Relaxed structures: NiCuSn2

In NiCuSn2, one Sn atom in 18 was replaced by Al, In or Pb. All runs used one cell of 36 atoms, in which the atoms and the lattice relaxed.

NiCuSn2 (P-3m1), relaxed in HSE06:
{"group": "P-3m1", "cell": {"a": 4.006, "c": 5.12}, "sites": [["Cu", "1b", 0, 0, 0.5], ["Ni", "1a", 0, 0, 0], ["Sn", "2d", "1/3", "2/3", 0.2311]]}

NiCuSn2 (P-3m1), relaxed in HISS:
{"group": "P-3m1", "cell": {"a": 3.984, "c": 5.108}, "sites": [["Cu", "1b", 0, 0, 0.5], ["Ni", "1a", 0, 0, 0], ["Sn", "2d", "1/3", "2/3", 0.23]]}

Al substituting for Sn in NiCuSn2 (P-3m1), 1 in 18, relaxed in r2SCAN:
{"group": "R3m", "cell": {"a": 12.012, "c": 15.153}, "sites": [["Al", "3a", 0, 0, 0.7065], ["Cu", "9b", 0.2138, 0.1069, 0.6132], ["Cu", "9b", 0.2213, 0.4427, 0.9441], ["Cu", "9b", 0.2217, 0.1109, 0.9438], ["Ni", "9b", 0.2193, 0.1096, 0.7763], ["Ni", "9b", 0.2218, 0.1109, 0.1109], ["Ni", "9b", 0.222, 0.444, 0.1114], ["Sn", "3a", 0, 0, 0.0333], ["Sn", "3a", 0, 0, 0.366], ["Sn", "9b", 0.1099, 0.555, 0.857], ["Sn", "9b", 0.11, 0.2201, 0.8533], ["Sn", "9b", 0.1109, 0.2219, 0.5231], ["Sn", "18c", 0.001, 0.3342, 0.3659]]}

Al substituting for Sn in NiCuSn2 (P-3m1), 1 in 18, relaxed in PBEsol:
{"group": "R3m", "cell": {"a": 11.957, "c": 15.058}, "sites": [["Al", "3a", 0, 0, 0.7054], ["Cu", "9b", 0.2137, 0.1068, 0.6131], ["Cu", "9b", 0.2214, 0.4427, 0.9442], ["Cu", "9b", 0.2217, 0.1108, 0.9438], ["Ni", "9b", 0.219, 0.1095, 0.7764], ["Ni", "9b", 0.2217, 0.1109, 0.1109], ["Ni", "9b", 0.222, 0.4441, 0.1114], ["Sn", "3a", 0, 0, 0.0329], ["Sn", "3a", 0, 0, 0.3656], ["Sn", "9b", 0.1097, 0.5549, 0.8574], ["Sn", "9b", 0.1102, 0.2204, 0.854], ["Sn", "9b", 0.1111, 0.5555, 0.19], ["Sn", "18c", 0.001, 0.3342, 0.3655]]}

Al substituting for Sn in NiCuSn2 (P-3m1), 1 in 18, relaxed in HSE06:
{"group": "R3m", "cell": {"a": 11.975, "c": 15.322}, "sites": [["Al", "3a", 0, 0, 0.0423], ["Cu", "9b", 0.2126, 0.1063, 0.9464], ["Cu", "9b", 0.2212, 0.4423, 0.2775], ["Cu", "9b", 0.2215, 0.1108, 0.2771], ["Ni", "9b", 0.219, 0.1095, 0.1097], ["Ni", "9b", 0.2218, 0.4436, 0.4445], ["Ni", "9b", 0.2219, 0.111, 0.4442], ["Sn", "3a", 0, 0, 0.3679], ["Sn", "3a", 0, 0, 0.7002], ["Sn", "9b", 0.1101, 0.5551, 0.1894], ["Sn", "9b", 0.1102, 0.2205, 0.186], ["Sn", "9b", 0.1111, 0.2221, 0.8549], ["Sn", "18c", 0.0015, 0.3345, 0.7]]}

Al substituting for Sn in NiCuSn2 (P-3m1), 1 in 18, relaxed in HISS:
{"group": "R3m", "cell": {"a": 11.911, "c": 15.285}, "sites": [["Al", "3a", 0, 0, 0.0432], ["Cu", "9b", 0.2132, 0.1066, 0.9463], ["Cu", "9b", 0.2211, 0.4422, 0.2775], ["Cu", "9b", 0.2215, 0.1108, 0.2771], ["Ni", "9b", 0.2194, 0.1097, 0.1098], ["Ni", "9b", 0.2218, 0.4435, 0.4444], ["Ni", "9b", 0.2219, 0.111, 0.4442], ["Sn", "3a", 0, 0, 0.3683], ["Sn", "3a", 0, 0, 0.7006], ["Sn", "9b", 0.1102, 0.2205, 0.1856], ["Sn", "9b", 0.1104, 0.5552, 0.189], ["Sn", "9b", 0.1109, 0.2218, 0.8545], ["Sn", "18c", 0.0016, 0.3346, 0.7004]]}

In substituting for Sn in NiCuSn2 (P-3m1), 1 in 18, relaxed in r2SCAN:
{"group": "R3m", "cell": {"a": 12.055, "c": 15.193}, "sites": [["Cu", "9b", 0.2209, 0.4417, 0.6115], ["Cu", "9b", 0.2218, 0.4436, 0.2775], ["Cu", "9b", 0.2221, 0.1111, 0.2776], ["In", "3a", 0, 0, 0.0322], ["Ni", "9b", 0.2205, 0.441, 0.7786], ["Ni", "9b", 0.2217, 0.1109, 0.4439], ["Ni", "9b", 0.2222, 0.1111, 0.778], ["Sn", "3a", 0, 0, 0.3659], ["Sn", "3a", 0, 0, 0.6995], ["Sn", "9b", 0.1102, 0.2203, 0.8575], ["Sn", "9b", 0.1106, 0.2213, 0.5221], ["Sn", "9b", 0.1108, 0.2215, 0.1876], ["Sn", "18c", 0.0002, 0.3334, 0.3665]]}

In substituting for Sn in NiCuSn2 (P-3m1), 1 in 18, relaxed in PBEsol:
{"group": "R3m", "cell": {"a": 11.999, "c": 15.092}, "sites": [["Cu", "9b", 0.221, 0.442, 0.2782], ["Cu", "9b", 0.2218, 0.4437, 0.9442], ["Cu", "9b", 0.2222, 0.1111, 0.9443], ["In", "3a", 0, 0, 0.6987], ["Ni", "9b", 0.2205, 0.4411, 0.4451], ["Ni", "9b", 0.2218, 0.1109, 0.1107], ["Ni", "9b", 0.2222, 0.1111, 0.4447], ["Sn", "3a", 0, 0, 0.0322], ["Sn", "3a", 0, 0, 0.3658], ["Sn", "9b", 0.1102, 0.2204, 0.5245], ["Sn", "9b", 0.1107, 0.2214, 0.1893], ["Sn", "9b", 0.1107, 0.2214, 0.8547], ["Sn", "18c", 0.0002, 0.3334, 0.0328]]}

In substituting for Sn in NiCuSn2 (P-3m1), 1 in 18, relaxed in HSE06:
{"group": "R3m", "cell": {"a": 12.019, "c": 15.364}, "sites": [["Cu", "9b", 0.2204, 0.4408, 0.2781], ["Cu", "9b", 0.2218, 0.4435, 0.9442], ["Cu", "9b", 0.2222, 0.1111, 0.9442], ["In", "3a", 0, 0, 0.6993], ["Ni", "9b", 0.2204, 0.4409, 0.4453], ["Ni", "9b", 0.2218, 0.1109, 0.1106], ["Ni", "9b", 0.2222, 0.1111, 0.4447], ["Sn", "3a", 0, 0, 0.0336], ["Sn", "3a", 0, 0, 0.3671], ["Sn", "9b", 0.1099, 0.2199, 0.5232], ["Sn", "9b", 0.1104, 0.2207, 0.1876], ["Sn", "9b", 0.1108, 0.2216, 0.8534], ["Sn", "18c", 0.0002, 0.3334, 0.0344]]}

In substituting for Sn in NiCuSn2 (P-3m1), 1 in 18, relaxed in HISS:
{"group": "R3m", "cell": {"a": 11.952, "c": 15.333}, "sites": [["Cu", "9b", 0.2202, 0.4404, 0.278], ["Cu", "9b", 0.2217, 0.4435, 0.9443], ["Cu", "9b", 0.2222, 0.1111, 0.9442], ["In", "3a", 0, 0, 0.6994], ["Ni", "9b", 0.2204, 0.4409, 0.4454], ["Ni", "9b", 0.2218, 0.1109, 0.1106], ["Ni", "9b", 0.2222, 0.1111, 0.4446], ["Sn", "3a", 0, 0, 0.034], ["Sn", "3a", 0, 0, 0.3676], ["Sn", "9b", 0.1098, 0.2197, 0.5229], ["Sn", "9b", 0.1103, 0.2206, 0.1871], ["Sn", "9b", 0.1108, 0.2216, 0.853], ["Sn", "18c", 0.0002, 0.3334, 0.0348]]}

Pb substituting for Sn in NiCuSn2 (P-3m1), 1 in 18, relaxed in r2SCAN:
{"group": "R3m", "cell": {"a": 12.081, "c": 15.214}, "sites": [["Cu", "9b", 0.2193, 0.4386, 0.277], ["Cu", "9b", 0.2218, 0.1109, 0.2778], ["Cu", "9b", 0.2222, 0.4443, 0.6112], ["Ni", "9b", 0.2204, 0.4409, 0.4457], ["Ni", "9b", 0.222, 0.111, 0.4446], ["Ni", "9b", 0.222, 0.111, 0.1108], ["Pb", "3a", 0, 0, 0.6977], ["Sn", "3a", 0, 0, 0.0327], ["Sn", "3a", 0, 0, 0.3664], ["Sn", "9b", 0.11, 0.555, 0.523], ["Sn", "9b", 0.1103, 0.2206, 0.188], ["Sn", "9b", 0.1107, 0.2214, 0.5229], ["Sn", "18c", 0.0004, 0.3334, 0.0334]]}

Pb substituting for Sn in NiCuSn2 (P-3m1), 1 in 18, relaxed in PBEsol:
{"group": "R3m", "cell": {"a": 12.023, "c": 15.115}, "sites": [["Cu", "9b", 0.2194, 0.4387, 0.2771], ["Cu", "9b", 0.2219, 0.1109, 0.2778], ["Cu", "9b", 0.2222, 0.4443, 0.6112], ["Ni", "9b", 0.2203, 0.4407, 0.4456], ["Ni", "9b", 0.222, 0.111, 0.4446], ["Ni", "9b", 0.2221, 0.111, 0.1108], ["Pb", "3a", 0, 0, 0.6975], ["Sn", "3a", 0, 0, 0.0322], ["Sn", "3a", 0, 0, 0.366], ["Sn", "9b", 0.1102, 0.5551, 0.5232], ["Sn", "9b", 0.1103, 0.2206, 0.1884], ["Sn", "9b", 0.1106, 0.2212, 0.5234], ["Sn", "18c", 0, 0.3338, 0.6997]]}

Pb substituting for Sn in NiCuSn2 (P-3m1), 1 in 18, relaxed in HSE06:
{"group": "R3m", "cell": {"a": 12.04, "c": 15.394}, "sites": [["Cu", "9b", 0.2191, 0.4382, 0.6104], ["Cu", "9b", 0.2218, 0.1109, 0.6111], ["Cu", "9b", 0.2221, 0.4441, 0.9445], ["Ni", "9b", 0.2205, 0.441, 0.7791], ["Ni", "9b", 0.2219, 0.111, 0.778], ["Ni", "9b", 0.2219, 0.111, 0.444], ["Pb", "3a", 0, 0, 0.0314], ["Sn", "3a", 0, 0, 0.3668], ["Sn", "3a", 0, 0, 0.7008], ["Sn", "9b", 0.11, 0.555, 0.8553], ["Sn", "9b", 0.1103, 0.2205, 0.5203], ["Sn", "9b", 0.1106, 0.2211, 0.8554], ["Sn", "18c", 0.0005, 0.3334, 0.3678]]}

Pb substituting for Sn in NiCuSn2 (P-3m1), 1 in 18, relaxed in HISS:
{"group": "R3m", "cell": {"a": 11.973, "c": 15.36}, "sites": [["Cu", "9b", 0.2191, 0.4381, 0.277], ["Cu", "9b", 0.2217, 0.1108, 0.2778], ["Cu", "9b", 0.2221, 0.4441, 0.6112], ["Ni", "9b", 0.2206, 0.4412, 0.4457], ["Ni", "9b", 0.2219, 0.1109, 0.4446], ["Ni", "9b", 0.2219, 0.111, 0.1107], ["Pb", "3a", 0, 0, 0.6982], ["Sn", "3a", 0, 0, 0.0338], ["Sn", "3a", 0, 0, 0.3678], ["Sn", "9b", 0.1099, 0.5549, 0.5216], ["Sn", "9b", 0.1103, 0.2206, 0.1865], ["Sn", "9b", 0.1106, 0.2212, 0.5216], ["Sn", "18c", 0.0005, 0.3333, 0.0349]]}
